Relaxed point defects in LiVO3 (R-3)

Each is one defect in a periodic cell, named by the atoms that it adds and removes. Nearby atoms may have rearranged, and its site needn't be the most stable one. Unless it was free, the lattice is the bulk crystal's, which may come from another functional.

One O vacancy (Li26O77V26, net moment 2 μB), relaxed in r2SCAN+U:
129
Lattice="-2.4457 9.8841 4.6656 9.7828 -2.824 4.6656 7.3371 7.0601 -4.6656" pbc="T T T"
O 8.359 8.051 -2.807
V 7.166 6.797 -2.682
V 4.883 8.54 -1.968
O 9.045 4.007 -1.306
O 3.987 4.066 -1.308
O 11.611 5.629 -1.329
O 6.893 5.798 -1.254
O 3.926 7.199 -1.31
O 9.194 10.093 -1.314
O 6.41 11.464 -1.27
O 6.401 2.958 -1.223
O 11.321 8.245 -1.202
O 6.357 8.331 -1.208
Li 2.542 1.411 -0.448
Li 7.397 9.911 -0.362
Li 4.871 5.638 -0.327
Li 14.662 5.64 -0.296
Li 4.84 14.096 -0.339
Li 9.96 5.366 -0.217
Li 4.924 2.833 0.283
Li 7.228 7.008 0.326
Li 2.473 7.077 0.339
Li 12.212 7.057 0.259
Li 9.776 11.244 0.34
Li 4.886 11.266 0.311
Li 9.732 2.789 0.362
O 8.274 8.545 1.04
O 5.475 15.411 1.135
O 3.4 0.147 1.225
O 12.865 2.802 1.222
O 3.134 2.861 1.219
O 0.844 4.411 1.17
O 15.499 4.378 1.199
O 8.247 5.48 1.151
O 13.123 5.512 1.229
O 10.437 6.961 1.241
O 5.512 7.061 1.157
O 8.275 13.962 1.171
O 5.832 1.266 1.308
O 10.699 1.257 1.301
O 7.937 2.801 1.322
O 5.74 4.421 1.258
O 10.668 4.374 1.33
O 3.363 5.51 1.333
O 15.289 7.032 1.317
O 13.093 8.621 1.255
O 3.354 8.668 1.307
O 10.719 9.693 1.3
O 5.851 9.766 1.282
O 3.079 11.259 1.287
O 7.964 11.255 1.343
O 5.779 12.801 1.267
O 10.693 12.865 1.273
O 3.299 13.966 1.28
V 9.696 8.397 1.905
V 4.933 -0.077 1.975
V 12.307 4.213 1.973
V 2.293 4.287 2.008
V 7.336 4.314 1.952
V 4.958 8.424 1.965
V 14.627 8.513 1.997
V 2.366 12.702 1.971
V 7.37 12.803 1.99
V 2.665 1.611 2.468
V 4.92 13.944 2.592
V 12.165 1.383 2.701
V 7.276 1.461 2.718
V 4.851 5.579 2.686
V 9.866 5.624 2.674
V -0.084 5.716 2.677
V 12.153 9.827 2.7
V 2.525 9.898 2.69
V 7.277 9.978 2.683
V 9.876 14.065 2.661
O 6.498 5.481 3.327
O 1.528 5.558 3.323
O 9.131 7.1 3.302
O 1.512 8.639 3.348
O 6.388 8.581 3.328
O 8.861 9.66 3.314
O 9.15 -1.383 3.401
O 6.402 0.117 3.4
O 8.871 1.243 3.388
O 11.585 2.823 3.408
O 8.854 4.405 3.366
O -0.689 7.1 3.423
O 4.282 7.076 3.362
O 13.997 7.111 3.431
O -0.879 9.744 3.404
O 13.785 9.699 3.361
O 1.813 11.336 3.378
O 11.586 11.29 3.392
O 8.933 12.821 3.36
O 13.75 12.847 3.358
O 11.387 13.948 3.42
O 11.297 0.125 3.46
O 6.659 2.827 3.484
O 4.034 4.394 3.518
O 11.344 5.499 3.469
O 11.32 8.591 3.47
O 4.002 9.748 3.48
O 6.684 11.276 3.54
Li 9.762 2.855 4.311
Li 2.46 7.085 4.305
Li 7.334 7.063 4.287
Li 9.761 11.237 4.336
Li 4.867 2.781 4.422
Li 12.233 7.077 4.422
Li 4.852 11.308 4.448
Li 9.644 0.097 4.881
Li 7.337 4.281 4.928
Li 4.932 8.446 4.913
Li -0.014 8.494 4.931
Li 9.736 8.458 4.904
Li 12.187 12.671 4.917
O 8.245 2.695 5.927
O 5.554 4.217 5.892
O 10.39 4.244 5.914
O 8.218 5.844 5.937
O 5.829 6.914 5.898
O 10.681 6.943 5.857
O 3.131 8.411 5.89
O 7.962 8.443 5.936
O 5.774 10.016 5.895
O 10.613 10.021 5.9
V 4.955 5.621 6.613
V 9.816 5.709 6.611
V 7.276 9.868 6.644
V 7.356 7.065 7.33
